Relaxed structures from a DFT study of Ga on Zn's site in InGaZnO4 (P2/m)

They can include metastable forms and reference structures, such as a clean host or a free molecule. Learned potentials proposed many of the starting structures, and made any amorphous part.

A periodic cell (Ga25In24O96Zn23, charge +1), relaxed in HSE06:
168
Lattice="-9.4983 3.2922 -8.6329 -2.0037 -9.8765 8.6329 -7.7547 6.5843 8.6329" pbc="T T T"
O -11.441 4.918 -5.444
O -8.61 3.283 -5.325
In -7.625 1.651 -4.305
In -10.493 3.298 -4.283
In -10.493 0.001 -4.221
O -6.648 0.002 -3.311
O -12.401 3.293 -3.299
O -9.541 -1.656 -3.164
O -9.541 1.657 -3.164
Zn -12.446 -0.003 -1.285
Zn -6.683 0.003 -1.321
Ga -3.803 1.647 -1.253
Zn -12.446 3.297 -1.308
Zn -6.691 3.296 -1.325
Zn -12.442 6.583 -1.327
Ga -9.545 -1.649 -1.212
Ga -9.547 1.652 -1.213
Ga -9.55 4.942 -1.236
Ga -15.318 8.242 -1.241
O -10.463 -3.296 -1.036
O -10.458 0.001 -1.041
O -4.694 -0.01 -1.047
O -10.464 3.298 -1.032
O -7.697 -1.644 -0.917
O -7.7 1.647 -0.914
O -13.469 1.651 -0.919
O -13.482 4.947 -0.93
O -9.54 -4.948 0.93
O -9.536 -1.65 0.928
O -3.738 -1.647 0.89
O -9.54 1.646 0.936
O -3.792 1.64 0.932
O -9.543 4.942 0.94
O -15.315 4.96 0.902
O -15.31 8.207 0.897
O -12.545 -3.305 1.042
O -6.772 -3.294 1.046
O -12.545 -0.004 1.038
O -1.053 -0.034 1.011
O -12.546 3.298 1.047
O -12.547 6.586 1.037
O -6.779 0.003 1.059
O -6.789 3.296 1.063
Ga -7.694 -4.938 1.238
Ga -13.455 -1.655 1.246
Ga -7.689 -1.647 1.244
Ga -13.457 1.646 1.243
Ga -7.694 1.649 1.248
Ga -13.462 4.944 1.236
Zn -10.564 -6.589 1.322
Zn -10.562 -3.299 1.322
Zn -4.792 -3.29 1.315
Ga -1.939 -1.651 1.342
Zn -10.562 -0.004 1.326
Zn -4.798 -0.008 1.323
Zn -10.562 3.297 1.327
Zn -16.316 6.585 1.379
O -7.698 -4.939 3.184
O -13.452 -1.652 3.191
O -1.938 -1.667 3.233
O -7.699 -1.646 3.19
O -13.452 1.644 3.189
O -7.711 1.658 3.207
O -13.467 4.941 3.181
O -7.713 4.926 3.209
O -13.468 8.236 3.178
O -10.605 -3.297 3.309
O -4.835 -3.289 3.305
O -10.608 -0.008 3.311
O -4.846 -0.01 3.316
O -16.364 3.299 3.313
O -10.584 3.292 3.325
O -4.847 3.287 3.317
O -16.379 6.585 3.336
O -10.611 6.596 3.304
In -6.754 -6.581 4.308
In -9.627 -4.939 4.31
In -3.886 -4.933 4.349
In -12.502 -3.296 4.313
In -6.752 -3.293 4.306
In -15.378 -1.651 4.323
In -9.629 -1.653 4.314
In -12.508 -0.007 4.315
In -6.754 -0.003 4.313
In -15.379 1.643 4.314
In -9.637 1.632 4.314
In -3.874 1.641 4.317
In -12.508 3.292 4.301
In -6.745 3.291 4.305
In -15.379 4.935 4.33
In -9.638 4.955 4.31
In -12.511 6.591 4.303
In -3.885 -1.648 4.352
O -8.652 -6.58 5.319
O -2.904 -6.585 5.328
O -14.4 -3.3 5.32
O -8.651 -3.294 5.317
O -14.404 -0.004 5.325
O -8.654 -0.002 5.319
O -14.401 3.288 5.319
O -5.808 -8.226 5.432
O -11.549 -4.935 5.449
O -5.811 -4.935 5.444
O -2.912 -3.292 5.354
O -11.555 -1.649 5.444
O -5.811 -1.649 5.447
O -17.303 1.639 5.448
O -11.559 1.648 5.434
O -8.655 3.293 5.386
O -11.563 4.939 5.428
O -5.817 1.651 5.452
Zn -2.946 -6.59 7.321
Zn -8.696 -3.295 7.304
Zn -14.444 -0.001 7.312
Zn -8.691 -0.013 7.305
Zn -14.445 3.293 7.307
Ga -8.709 3.292 7.287
Zn -8.69 6.594 7.3
Ga -5.81 -4.941 7.395
Ga -5.81 -1.655 7.395
Ga -11.555 -1.646 7.386
Ga -17.303 1.649 7.395
Ga -5.822 1.631 7.391
Ga -11.552 1.656 7.375
Ga -11.552 4.931 7.37
O -6.717 -6.589 7.592
O -12.467 -3.289 7.597
O -6.721 -3.296 7.599
O -18.225 0.005 7.593
O -12.451 0.012 7.589
O -6.724 -0.009 7.595
O -9.663 1.725 7.582
O -12.46 3.294 7.591
O -6.834 3.29 7.558
O -9.665 4.859 7.576
O -3.966 -8.244 7.703
O -9.712 -4.937 7.714
O -3.969 -4.948 7.708
O -15.481 -1.652 7.696
O -9.712 -1.641 7.708
O -15.461 1.648 7.707
O -11.494 1.652 9.521
O -5.799 -4.94 9.567
O -11.547 -1.638 9.561
O -5.804 -1.642 9.572
O -8.81 0.033 9.646
O -8.802 3.294 9.593
O -8.801 -3.287 9.694
O -14.541 -0.005 9.662
Ga -3.957 -8.242 9.877
Ga -9.706 -4.937 9.881
Zn -12.568 -3.285 9.946
Ga -15.46 -1.647 9.866
Ga -9.707 -1.638 9.876
Zn -12.557 0.011 9.946
Zn -6.812 -6.588 9.956
Zn -6.818 -3.296 9.96
Zn -6.819 0.003 9.959
Ga -9.694 1.653 9.972
O -9.699 -1.627 11.822
O -12.602 0.021 11.935
O -9.691 1.67 11.864
O -6.86 -3.3 11.954
In -8.758 -3.291 12.946
In -11.634 -1.635 12.937
In -8.751 -0.005 12.982
O -10.659 -3.286 13.945
O -7.823 -4.952 14.087

A periodic cell (Ga25In24O96Zn23, charge +1), relaxed in DD-r2SCAN (24.7% exact exchange):
168
Lattice="-9.4467 3.2725 -8.5453 -1.9887 -9.8174 8.5453 -7.7065 6.545 8.5453" pbc="T T T"
O -11.377 4.888 -5.398
O -8.563 3.264 -5.28
In -7.584 1.641 -4.266
In -10.436 0.001 -4.183
In -10.436 3.278 -4.245
O -6.612 0.002 -3.279
O -12.332 3.273 -3.268
O -9.489 -1.647 -3.134
O -9.489 1.648 -3.134
Zn -12.374 -0.002 -1.27
Zn -6.645 0.003 -1.304
Zn -12.374 3.278 -1.293
Zn -6.653 3.277 -1.308
Zn -12.37 6.544 -1.311
Ga -9.493 -1.639 -1.201
Ga -9.495 1.642 -1.201
Ga -3.785 1.638 -1.24
Ga -9.499 4.912 -1.223
Ga -15.232 8.191 -1.23
O -10.404 -3.276 -1.028
O -10.399 0.001 -1.034
O -4.669 -0.009 -1.038
O -10.405 3.278 -1.023
O -7.656 -1.634 -0.915
O -13.394 1.642 -0.917
O -7.659 1.638 -0.911
O -13.407 4.917 -0.927
O -9.484 -4.919 0.916
O -9.481 -1.64 0.915
O -3.716 -1.638 0.876
O -9.485 1.636 0.923
O -3.77 1.63 0.917
O -15.226 4.931 0.888
O -9.488 4.913 0.926
O -15.221 8.157 0.883
O -12.473 -3.285 1.023
O -6.734 -3.274 1.027
O -12.473 -0.003 1.019
O -6.741 0.003 1.039
O -1.048 -0.034 0.991
O -12.475 3.279 1.028
O -6.752 3.277 1.043
O -12.477 6.546 1.018
Ga -7.649 -4.909 1.215
Ga -13.377 -1.644 1.222
Ga -7.644 -1.637 1.22
Ga -13.378 1.636 1.219
Ga -7.649 1.639 1.224
Ga -13.383 4.915 1.212
Zn -10.505 -6.55 1.295
Zn -10.503 -3.279 1.295
Zn -4.767 -3.271 1.288
Ga -1.927 -1.641 1.313
Zn -10.504 -0.004 1.299
Zn -4.773 -0.008 1.296
Zn -10.504 3.277 1.3
Zn -16.224 6.546 1.352
O -7.653 -4.909 3.143
O -7.654 -1.636 3.149
O -13.373 1.634 3.148
O -13.389 4.912 3.141
O -13.39 8.186 3.138
O -1.925 -1.658 3.19
O -13.374 -1.642 3.15
O -7.666 1.648 3.166
O -7.668 4.897 3.167
O -10.543 -3.277 3.266
O -4.807 -3.269 3.262
O -10.547 -0.008 3.268
O -4.818 -0.01 3.273
O -16.269 3.279 3.269
O -10.524 3.273 3.281
O -4.819 3.267 3.273
O -16.285 6.546 3.294
O -10.55 6.557 3.262
In -6.715 -6.542 4.259
In -9.571 -4.91 4.26
In -3.863 -4.904 4.3
In -12.43 -3.276 4.263
In -6.712 -3.273 4.257
In -15.288 -1.641 4.273
In -9.573 -1.643 4.265
In -3.862 -1.638 4.302
In -12.435 -0.006 4.266
In -6.714 -0.003 4.263
In -15.29 1.633 4.264
In -9.58 1.623 4.264
In -3.851 1.631 4.267
In -12.435 3.273 4.252
In -6.707 3.272 4.254
In -15.29 4.906 4.281
In -9.582 4.925 4.259
In -12.439 6.552 4.254
O -8.601 -6.541 5.263
O -2.886 -6.545 5.272
O -14.316 -3.28 5.264
O -8.6 -3.274 5.261
O -2.895 -3.272 5.298
O -14.32 -0.004 5.268
O -8.603 -0.001 5.263
O -14.317 3.268 5.263
O -8.604 3.273 5.329
O -5.774 -8.176 5.375
O -11.482 -4.905 5.391
O -5.778 -4.905 5.386
O -11.488 -1.639 5.386
O -5.778 -1.639 5.389
O -17.203 1.629 5.39
O -11.491 1.639 5.377
O -5.783 1.642 5.393
O -11.495 4.91 5.371
Zn -2.925 -6.55 7.249
Zn -8.643 -3.274 7.233
Zn -14.358 -0.001 7.24
Zn -8.639 -0.011 7.234
Zn -14.358 3.273 7.235
Ga -8.656 3.272 7.218
Zn -8.638 6.555 7.229
Ga -5.777 -4.911 7.32
Ga -11.489 -1.637 7.312
Ga -5.777 -1.644 7.32
Ga -17.203 1.638 7.32
Ga -11.485 1.645 7.3
Ga -5.788 1.623 7.316
Ga -11.485 4.903 7.297
O -6.677 -6.549 7.513
O -12.393 -3.27 7.518
O -6.68 -3.275 7.52
O -18.117 0.004 7.513
O -12.378 0.011 7.51
O -6.683 -0.008 7.516
O -9.607 1.715 7.502
O -12.386 3.275 7.512
O -6.793 3.27 7.479
O -9.609 4.83 7.497
O -3.943 -8.194 7.618
O -9.656 -4.907 7.63
O -3.946 -4.918 7.623
O -15.391 -1.642 7.611
O -9.656 -1.632 7.623
O -15.372 1.638 7.623
O -11.424 1.642 9.419
O -5.761 -4.91 9.465
O -11.476 -1.627 9.46
O -5.767 -1.632 9.47
O -8.757 0.033 9.538
O -8.748 3.274 9.484
O -8.748 -3.267 9.586
O -14.455 -0.005 9.555
Ga -3.929 -8.193 9.765
Zn -6.772 -6.548 9.841
Ga -9.646 -4.907 9.769
Zn -12.495 -3.265 9.832
Zn -6.778 -3.276 9.845
Ga -15.367 -1.637 9.755
Ga -9.647 -1.628 9.764
Zn -12.484 0.012 9.832
Zn -6.779 0.003 9.844
Ga -9.633 1.643 9.856
O -9.639 -1.617 11.693
O -9.631 1.661 11.734
O -6.817 -3.28 11.823
O -12.526 0.021 11.805
In -8.704 -3.271 12.808
In -11.563 -1.625 12.8
In -8.697 -0.004 12.844
O -10.594 -3.266 13.802
O -7.774 -4.923 13.94

A periodic cell (Ga25In24O96Zn23, charge +1), relaxed in r2SCAN:
168
Lattice="-9.5138 3.2959 -8.5977 -2.0024 -9.8877 8.5977 -7.7605 6.5918 8.5977" pbc="T T T"
O -11.459 4.924 -5.434
O -8.623 3.287 -5.32
In -7.638 1.653 -4.293
In -10.51 3.301 -4.275
In -10.511 0.001 -4.214
O -6.659 0.003 -3.292
O -12.419 3.296 -3.283
O -9.556 -1.659 -3.152
O -9.556 1.66 -3.152
Zn -12.462 -0.002 -1.277
Zn -6.693 0.004 -1.309
Zn -12.461 3.3 -1.3
Zn -6.7 3.3 -1.313
Zn -12.457 6.59 -1.315
Ga -9.562 -1.65 -1.206
Ga -9.564 1.653 -1.206
Ga -3.813 1.65 -1.243
Ga -9.567 4.946 -1.228
Ga -15.339 8.251 -1.233
O -10.483 -3.299 -1.029
O -10.478 0.001 -1.036
O -4.709 -0.008 -1.038
O -10.484 3.301 -1.025
O -7.708 -1.644 -0.918
O -13.485 1.653 -0.92
O -7.711 1.65 -0.915
O -13.497 4.951 -0.93
O -9.554 -4.953 0.919
O -9.551 -1.651 0.918
O -3.748 -1.648 0.88
O -9.555 1.648 0.927
O -3.8 1.643 0.92
O -9.558 4.947 0.929
O -15.335 4.966 0.892
O -15.33 8.216 0.887
O -12.556 -3.307 1.024
O -6.778 -3.297 1.027
O -12.556 -0.003 1.02
O -6.784 0.004 1.04
O -1.05 -0.031 0.99
O -12.557 3.302 1.03
O -6.794 3.3 1.044
O -12.558 6.593 1.019
Ga -7.702 -4.943 1.218
Ga -13.47 -1.656 1.226
Ga -7.698 -1.648 1.224
Ga -13.471 1.648 1.224
Ga -7.703 1.651 1.229
Ga -13.475 4.949 1.217
Zn -10.578 -6.596 1.3
Zn -10.577 -3.302 1.3
Zn -4.801 -3.294 1.293
Ga -1.939 -1.651 1.309
Zn -10.578 -0.004 1.305
Zn -4.808 -0.007 1.301
Zn -10.577 3.3 1.305
Zn -16.335 6.592 1.357
O -7.708 -4.944 3.159
O -13.469 -1.654 3.167
O -1.939 -1.67 3.202
O -7.709 -1.647 3.166
O -13.468 1.645 3.165
O -7.721 1.66 3.184
O -13.483 4.947 3.158
O -7.723 4.931 3.185
O -13.484 8.245 3.154
O -10.618 -3.3 3.279
O -4.841 -3.292 3.275
O -10.621 -0.008 3.283
O -4.853 -0.01 3.285
O -16.383 3.303 3.282
O -10.597 3.296 3.296
O -4.853 3.291 3.287
O -16.399 6.592 3.307
O -10.624 6.603 3.276
In -6.762 -6.588 4.285
In -9.638 -4.945 4.286
In -3.889 -4.939 4.322
In -12.517 -3.3 4.289
In -6.759 -3.297 4.283
In -15.396 -1.653 4.299
In -9.641 -1.654 4.292
In -3.888 -1.65 4.324
In -12.523 -0.007 4.293
In -6.762 -0.003 4.29
In -15.398 1.645 4.291
In -9.648 1.635 4.292
In -3.878 1.643 4.293
In -12.522 3.296 4.278
In -6.754 3.295 4.284
In -15.398 4.941 4.307
In -9.649 4.96 4.288
In -12.526 6.599 4.281
O -8.662 -6.587 5.302
O -2.906 -6.591 5.31
O -14.417 -3.304 5.303
O -8.661 -3.298 5.3
O -2.916 -3.295 5.335
O -14.421 -0.004 5.308
O -8.664 -0.001 5.304
O -14.418 3.292 5.303
O -5.814 -8.235 5.411
O -11.563 -4.941 5.426
O -5.817 -4.94 5.422
O -11.569 -1.651 5.422
O -5.817 -1.651 5.425
O -17.324 1.641 5.425
O -11.571 1.65 5.414
O -5.822 1.653 5.429
O -8.667 3.297 5.371
O -11.575 4.945 5.408
Zn -2.946 -6.596 7.295
Zn -8.704 -3.299 7.28
Zn -14.459 -0.001 7.288
Zn -8.699 -0.015 7.283
Ga -11.569 1.657 7.35
Zn -14.461 3.297 7.283
Ga -8.718 3.296 7.275
Ga -11.569 4.938 7.346
Zn -8.698 6.604 7.278
Ga -5.818 -4.946 7.368
Ga -5.818 -1.657 7.368
Ga -11.571 -1.649 7.361
Ga -5.828 1.633 7.364
Ga -17.326 1.651 7.368
O -6.838 3.294 7.53
O -6.729 -6.595 7.564
O -12.486 -3.294 7.569
O -6.733 -3.299 7.571
O -18.249 0.005 7.565
O -12.471 0.01 7.562
O -6.734 -0.009 7.568
O -9.674 1.721 7.562
O -12.48 3.298 7.564
O -9.676 4.871 7.556
O -3.968 -8.25 7.667
O -3.97 -4.952 7.672
O -9.721 -4.942 7.679
O -15.495 -1.654 7.661
O -9.721 -1.645 7.673
O -15.477 1.651 7.671
O -5.805 -4.946 9.52
O -11.56 -1.641 9.515
O -5.809 -1.645 9.525
O -11.51 1.653 9.476
O -8.801 3.298 9.533
O -8.804 -3.292 9.641
O -14.551 -0.005 9.608
O -8.812 0.029 9.591
Ga -3.956 -8.249 9.821
Ga -9.713 -4.943 9.826
Ga -15.473 -1.649 9.811
Ga -9.714 -1.643 9.821
Zn -6.819 -6.595 9.899
Zn -12.582 -3.29 9.89
Zn -6.825 -3.299 9.903
Zn -12.572 0.01 9.889
Zn -6.825 0.003 9.901
Ga -9.7 1.653 9.904
O -9.707 -1.63 11.762
O -9.699 1.673 11.798
O -6.864 -3.303 11.888
O -12.614 0.02 11.87
In -8.765 -3.294 12.887
In -11.645 -1.637 12.879
In -8.758 -0.004 12.92
O -10.668 -3.289 13.895
O -7.827 -4.957 14.029
